Relaxed structures: BaInTaO5

One point defect at a time was put into BaInTaO5: Ba vacancy; In-on-Ta antisite. The perfect cell has 32 atoms. Its lattice was held, and the atoms relaxed.

BaInTaO5 (C2/c), relaxed in PBEsol:
{"group": "C2/c", "cell": {"a": 7.223, "b": 9.745, "c": 7.71, "beta": 113.61}, "sites": [["Ba", "4e", 0, 0.3262, 0.75], ["In", "4e", 0, 0.309, 0.25], ["O", "4e", 0, 0.047, 0.75], ["O", "8f", 0.0942, 0.1922, 0.0816], ["O", "8f", 0.2139, 0.4437, 0.4172], ["Ta", "4a", 0, 0, 0]]}

BaInTaO5 (C2/c), relaxed in r2SCAN:
{"group": "C2/c", "cell": {"a": 7.221, "b": 9.798, "c": 7.711, "beta": 113.17}, "sites": [["Ba", "4e", 0, 0.3273, 0.75], ["In", "4e", 0, 0.309, 0.25], ["O", "4e", 0, 0.0471, 0.75], ["O", "8f", 0.0939, 0.1907, 0.0827], ["O", "8f", 0.2145, 0.4416, 0.4185], ["Ta", "4a", 0, 0, 0]]}

A neutral Ba vacancy in BaInTaO5 (C2/c), 32-atom cell, spin-polarized, relaxed in HSE06:
31
Lattice="-7.298 0 -0.0472 0.4257 -4.8888 7.0556 0.4257 4.8888 7.0556" pbc="T T T"
O -0.926 -0.498 1.73
O -3.189 -0.49 2.545
O -2.029 1.887 2.992
Ta -1.511 0.018 3.594
O -1.312 -1.854 4.039
O 0.23 0.653 3.973
In -2.417 -2.996 5.274
O -2.417 0.416 5.274
In -6.066 1.827 5.25
Ba -2.417 3.184 5.274
O -1.408 -4.366 6.413
O 0.008 3.02 6.415
O -3.523 -1.854 6.509
O -5.065 0.653 6.575
Ta -3.324 0.018 6.954
O -2.806 1.887 7.556
O -6.543 -3.104 7.683
O -5.258 4.282 7.786
O -1.646 -0.49 8.003
Ba -4.102 -3.183 8.791
In -0.402 -1.898 8.838
O -3.909 -0.498 8.818
Ba -0.307 1.706 8.813
In -4.008 2.991 8.766
O -6.449 -0.607 9.771
O -5.164 1.785 9.873
Ta -4.813 0.056 10.648
O -4.417 -1.869 11.188
O -3.001 0.523 11.19
O -5.641 0.445 12.306
Ta 0.829 0.056 14.011

A neutral Ba vacancy in BaInTaO5 (C2/c), 32-atom cell, spin-polarized, relaxed in PBEsol:
31
Lattice="-7.2228 0 -0.0761 0.449 -4.8723 7.0695 0.449 4.8723 7.0695" pbc="T T T"
O -0.866 -0.488 1.727
O -3.208 -0.479 2.623
O -2.028 1.887 2.978
Ta -1.47 0.012 3.568
O -6.952 0.683 3.862
O -1.241 -1.857 4.029
In -5.983 1.831 5.236
In -2.372 -2.968 5.274
O -2.372 0.406 5.274
Ba -2.372 3.155 5.274
O -0.003 2.996 6.439
O -1.422 -4.356 6.458
O -3.502 -1.857 6.518
O -5.014 0.683 6.609
Ta -3.274 0.012 6.979
O -6.413 -3.073 7.621
O -2.716 1.887 7.57
O -5.157 4.26 7.766
O -1.535 -0.479 7.925
Ba -4.035 -3.165 8.806
In -0.369 -1.902 8.823
O -3.878 -0.488 8.82
Ba -0.26 1.708 8.811
In -3.926 2.971 8.794
O -6.361 -0.612 9.775
O -5.105 1.799 9.92
Ta -4.687 0.049 10.629
O -4.292 -1.876 11.178
O -2.873 0.516 11.159
O -5.534 0.392 12.305
Ta 0.842 0.049 14.057

A neutral Ba vacancy in BaInTaO5 (C2/c), 32-atom cell, spin-polarized, relaxed in r2SCAN:
31
Lattice="-7.2198 0 -0.1031 0.475 -4.899 7.0963 0.475 4.899 7.0963" pbc="T T T"
O -0.883 -0.502 1.737
O -3.161 -0.523 2.613
O -1.985 1.878 2.992
Ta -1.429 0.013 3.599
O -6.901 0.672 3.848
O -1.204 -1.847 4.074
In -5.961 1.842 5.232
In -2.351 -2.986 5.284
O -2.351 0.421 5.284
Ba -2.351 3.2 5.284
O -1.389 -4.351 6.491
O -3.498 -1.847 6.493
O 0.033 3.035 6.453
O -5.021 0.672 6.616
Ta -3.274 0.013 6.968
O -6.381 -3.107 7.649
O -2.717 1.878 7.576
O -5.119 4.281 7.756
O -1.541 -0.523 7.954
Ba -3.972 -3.199 8.816
O -3.819 -0.502 8.831
Ba -0.255 1.7 8.847
In -3.905 2.991 8.796
In -0.322 -1.908 8.868
O -6.328 -0.618 9.805
O -5.066 1.792 9.911
Ta -4.662 0.058 10.655
O -4.261 -1.864 11.211
O -2.839 0.548 11.172
O -5.486 0.429 12.328
Ta 0.909 0.058 14.105

A neutral In-on-Ta antisite in BaInTaO5 (C2/c), 32-atom cell, spin-polarized, relaxed in HSE06:
{"group": "P-1", "cell": {"a": 7.298, "b": 8.594, "c": 8.594, "alpha": 69.34, "beta": 86.86, "gamma": 86.86}, "sites": [["Ba", "2i", 0.1335, 0.7005, 0.0413], ["Ba", "2i", 0.3923, 0.7813, 0.4452], ["In", "1g", 0, 0.5, 0.5], ["In", "2i", 0.1187, 0.0723, 0.676], ["In", "2i", 0.3684, 0.4322, 0.8054], ["O", "2i", 0.0003, 0.1594, 0.2651], ["O", "2i", 0.0662, 0.7445, 0.332], ["O", "2i", 0.0915, 0.4078, 0.3046], ["O", "2i", 0.2019, 0.3903, 0.0104], ["O", "2i", 0.2719, 0.011, 0.8843], ["O", "2i", 0.2788, 0.4665, 0.5792], ["O", "2i", 0.2961, 0.0965, 0.477], ["O", "2i", 0.3605, 0.0649, 0.1724], ["O", "2i", 0.4499, 0.7667, 0.1367], ["O", "2i", 0.4733, 0.3607, 0.2365], ["Ta", "1d", 0.5, 0, 0], ["Ta", "2i", 0.2581, 0.2369, 0.2429]]}

A neutral In-on-Ta antisite in BaInTaO5 (C2/c), 32-atom cell, spin-polarized, relaxed in PBEsol:
{"group": "P-1", "cell": {"a": 7.223, "b": 8.598, "c": 8.598, "alpha": 69.04, "beta": 86.51, "gamma": 86.51}, "sites": [["Ba", "2i", 0.1346, 0.6965, 0.0412], ["Ba", "2i", 0.3886, 0.7858, 0.4443], ["In", "1g", 0, 0.5, 0.5], ["In", "2i", 0.1232, 0.0803, 0.6753], ["In", "2i", 0.3636, 0.4289, 0.8024], ["O", "2i", 0.0046, 0.1476, 0.263], ["O", "2i", 0.071, 0.7414, 0.3284], ["O", "2i", 0.0807, 0.403, 0.306], ["O", "2i", 0.2017, 0.3951, 0.0108], ["O", "2i", 0.2655, 0.0136, 0.8902], ["O", "2i", 0.2865, 0.4541, 0.5729], ["O", "2i", 0.303, 0.0965, 0.4787], ["O", "2i", 0.3648, 0.0716, 0.1722], ["O", "2i", 0.4461, 0.7672, 0.1415], ["O", "2i", 0.4823, 0.3607, 0.2383], ["Ta", "1d", 0.5, 0, 0], ["Ta", "2i", 0.2578, 0.2466, 0.2464]]}

A neutral In-on-Ta antisite in BaInTaO5 (C2/c), 32-atom cell, spin-polarized, relaxed in r2SCAN:
{"group": "P-1", "cell": {"a": 7.221, "b": 8.636, "c": 8.636, "alpha": 69.12, "beta": 86.17, "gamma": 86.17}, "sites": [["Ba", "2i", 0.137, 0.697, 0.0396], ["Ba", "2i", 0.3886, 0.7825, 0.4457], ["In", "1g", 0, 0.5, 0.5], ["In", "2i", 0.1224, 0.079, 0.6747], ["In", "2i", 0.3624, 0.4298, 0.801], ["O", "2i", 0.0008, 0.8472, 0.7313], ["O", "2i", 0.0697, 0.7412, 0.3283], ["O", "2i", 0.0741, 0.3989, 0.3054], ["O", "2i", 0.202, 0.3914, 0.0112], ["O", "2i", 0.2675, 0.0128, 0.887], ["O", "2i", 0.2851, 0.4539, 0.5739], ["O", "2i", 0.3017, 0.0989, 0.4764], ["O", "2i", 0.3598, 0.0685, 0.1723], ["O", "2i", 0.4495, 0.768, 0.1383], ["O", "2i", 0.4795, 0.3632, 0.2344], ["Ta", "1d", 0.5, 0, 0], ["Ta", "2i", 0.2602, 0.2437, 0.2442]]}
